Relaxed structures: Im-3m W(111) on Pm-3m TiRu(111)

1 cell of W(111) on 1 of TiRu(111), with [1-10] along [10-1]; the film is strained by −3.0% and −3.0% in the plane and +2.9% along its normal. The learned potential PET-MAD placed the film on the substrate, for up to three pairs of terminations. DFT then relaxed up to 6 Å on each side of the interface, with the rest of the substrate held and the rest of the film rigid, and the same atoms of each slab alone.

The interface (Ru7Ti7W13), relaxed in r2SCAN+rVV10:
27
Lattice="4.3326 0 0 -2.1663 3.7521 0 0 0 38.4" pbc="T T F"
Ti 0 2.5 7.581
Ru 2.166 1.249 8.434
Ti 0 0.001 9.127
Ru -0.001 2.501 10.082
Ti 2.166 1.251 10.938
Ru -2.166 3.752 11.847
Ti 0 2.501 12.73
Ru 2.166 1.251 13.614
Ti 4.331 0.001 14.464
Ru -0.002 2.503 15.387
Ti 2.16 1.255 16.225
Ru 4.328 0.003 17.155
Ti -0.003 2.504 17.997
Ru 2.16 1.255 18.912
W 0 0.001 19.852
W -0.002 2.503 20.757
W 2.167 1.252 21.711
W 4.323 0.007 22.63
W -0.005 2.506 23.557
W 2.159 1.256 24.502
W 4.322 0.008 25.442
W -0.01 2.509 26.381
W 2.158 1.257 27.321
W 4.325 0.006 28.264
W -0.007 2.506 29.224
W 2.161 1.256 30.074
W 4.327 0.006 30.843

The strained slab of Im-3m W(111) alone (W13), relaxed in r2SCAN+rVV10:
13
Lattice="4.3326 0 0 -2.1663 3.7521 0 0 0 24" pbc="T T F"
W 4.326 0.009 6.593
W 0.007 2.503 7.372
W 2.18 1.248 8.166
W 0.007 0.001 9.171
W 0.009 2.502 10.094
W 2.175 1.251 11.05
W 0.005 0.002 11.999
W 0.007 2.503 12.938
W 2.174 1.252 13.878
W 0.009 0.001 14.822
W 0.009 2.5 15.782
W 2.177 1.25 16.632
W 0.01 0 17.401

The interface (Ru7Ti7W13), relaxed in r2SCAN+rVV10:
27
Lattice="4.3326 0 0 -2.1663 3.7521 0 0 0 38.4" pbc="T T F"
Ru 2.169 1.251 7.61
Ti 2.166 3.748 8.229
Ru -0.001 2.502 9.17
Ti 2.166 1.249 9.945
Ru 2.166 3.751 10.885
Ti 0 2.501 11.742
Ru 2.166 1.251 12.649
Ti 0 0 13.533
Ru -0.002 2.502 14.41
Ti 2.162 1.253 15.286
Ru 4.329 0.002 16.166
Ti -0.009 2.507 17.043
Ru 2.16 1.254 17.965
Ti 4.317 0.009 18.814
W -0.012 2.509 19.83
W 2.141 1.265 20.691
W 4.316 0.01 21.69
W -0.029 2.519 22.583
W 2.142 1.265 23.566
W 4.302 0.018 24.474
W -0.033 2.521 25.441
W 2.135 1.27 26.38
W 4.302 0.018 27.32
W -0.03 2.519 28.264
W 2.137 1.267 29.224
W 4.305 0.017 30.074
W -0.028 2.519 30.843
